Relaxed structures: Ru on InAlAs2(001)

The contact is strained to fit the semiconductor's face, in one or more orientations, and the learned potential PET-MAD chose the terminations. DFT then relaxed each cell, with the semiconductor's middle held.

A periodic cell with two interfaces (Al22As37In16Ru72), relaxed in r2SCAN:
147
Lattice="8.3112 0 0 0 8.3112 0 -3.8071 -2.0948 40.0432" pbc="T T T"
As 2.078 0 0
As 6.233 0 0
As 2.078 4.156 0
As 6.233 4.156 0
In 2.078 2.078 1.603
In 6.233 2.078 1.603
In 2.078 6.233 1.603
In 6.233 6.233 1.603
As 0 2.078 3.206
As 4.156 2.078 3.206
As 0 6.233 3.206
As 4.156 6.233 3.206
Al 0 0 4.554
Al 4.156 0 4.554
Al 0 4.156 4.554
Al 4.156 4.156 4.554
As 2.078 -0.003 5.941
As 6.233 -0.004 5.873
As 2.077 4.152 5.941
As 6.233 4.153 5.873
In 6.228 2.074 7.454
In 6.233 6.23 7.456
In 2.065 2.074 7.565
In 2.084 6.23 7.565
As -0.065 2.071 9.136
As 4.201 2.071 9.105
As -0.051 6.226 9.105
As 4.214 6.226 9.138
Al -0.476 -0.036 10.494
Al 4.628 0.021 10.495
Al 4.628 4.119 10.495
Al -0.477 4.176 10.494
As 1.954 2.069 12.325
As 2.192 6.224 12.33
Ru 6.229 -0.01 12.441
Al -0.664 2.069 12.353
Ru 6.229 4.147 12.441
Al 4.814 6.225 12.355
As 4.925 2.069 12.528
As -0.775 6.224 12.528
Ru 0.714 -0.076 12.818
Ru 3.435 0.061 12.825
Ru 3.435 4.077 12.825
Ru 0.714 4.214 12.818
Ru 0.684 2.069 14.546
Ru 6.26 2.069 14.534
Ru 3.461 6.224 14.546
Ru 6.204 6.224 14.536
Ru 3.447 2.069 14.588
Ru 0.701 6.224 14.585
Ru -0.677 0 15.249
Ru 4.824 -0.018 15.248
Ru -0.677 4.137 15.249
Ru 4.824 4.155 15.248
Ru 2.072 -0.01 15.273
Ru 2.072 4.147 15.273
Ru -0.703 2.068 16.837
Ru 2.066 2.068 16.837
Ru 4.857 2.069 16.813
Ru -0.711 6.224 16.814
Ru 2.079 6.224 16.84
Ru 4.846 6.224 16.834
Ru 0.674 -0.011 17.575
Ru 3.471 -0.006 17.574
Ru 6.228 -0.012 17.584
Ru 0.674 4.148 17.575
Ru 3.471 4.143 17.574
Ru 6.228 4.149 17.584
Ru 0.684 2.068 19.162
Ru 3.457 2.068 19.155
Ru 6.224 2.068 19.167
Ru 0.687 6.224 19.152
Ru 3.453 6.224 19.156
Ru 6.232 6.224 19.177
Ru 2.074 -0.013 19.936
Ru 4.838 -0.005 19.945
Ru 2.074 4.15 19.936
Ru 4.838 4.141 19.945
Ru -0.698 -0.01 19.951
Ru -0.698 4.147 19.951
Ru -0.685 2.068 21.521
Ru 2.075 2.068 21.501
Ru 4.825 2.068 21.524
Ru -0.711 6.224 21.52
Ru 2.083 6.224 21.5
Ru 4.847 6.224 21.516
Ru -2.09 -0.009 22.299
Ru 0.705 -0.01 22.268
Ru 3.449 -0.017 22.273
Ru -2.09 4.145 22.299
Ru 0.705 4.147 22.268
Ru 3.449 4.154 22.273
Ru 0.643 2.068 23.793
Ru 3.507 2.068 23.827
Ru -2.071 6.224 23.845
Ru -2.103 2.068 23.91
Ru 0.719 6.224 23.858
Ru 3.382 6.224 23.879
Ru -0.69 -0.022 24.528
Ru -0.69 4.158 24.528
Ru 4.82 -0.051 24.562
Ru 2.074 0.074 24.622
Ru 2.074 4.062 24.622
Ru 4.82 4.187 24.562
Ru 2.05 6.224 26.148
Ru -0.654 2.068 26.222
Ru 4.872 2.068 26.27
Ru -0.644 6.224 26.272
Al -2.082 -0.036 26.674
As 0.748 0.031 26.727
As 0.748 4.104 26.727
Al -2.081 4.172 26.674
Ru 4.792 6.223 26.654
Al 3.462 0.063 26.801
Al 3.462 4.072 26.801
Ru 2.058 2.067 27.402
As -2.008 2.066 28.334
As -1.821 6.222 28.44
As 3.017 6.222 28.415
In 2.468 0.444 29.583
In 2.469 3.689 29.584
In -1.746 0.039 30.094
In -1.746 4.092 30.094
As 0.498 0.008 31.389
As 0.498 4.119 31.389
As 4.367 0.036 31.465
As 4.367 4.091 31.466
Al 0.387 6.219 32.745
Al 0.385 2.063 32.785
Al 4.444 6.219 32.769
Al 4.518 2.063 32.86
As -1.689 2.061 34.148
As -1.734 6.217 34.084
As 2.428 2.061 34.176
As 2.41 6.217 34.161
In -1.729 -0.017 35.745
In 2.426 -0.017 35.745
In -1.729 4.139 35.745
In 2.426 4.139 35.745
As 0.349 -0.017 37.348
As 4.504 -0.017 37.348
As 0.349 4.139 37.348
As 4.504 4.139 37.348
Al 0.349 2.061 38.695
Al 4.504 2.061 38.695
Al 0.349 6.216 38.695
Al 4.504 6.216 38.695
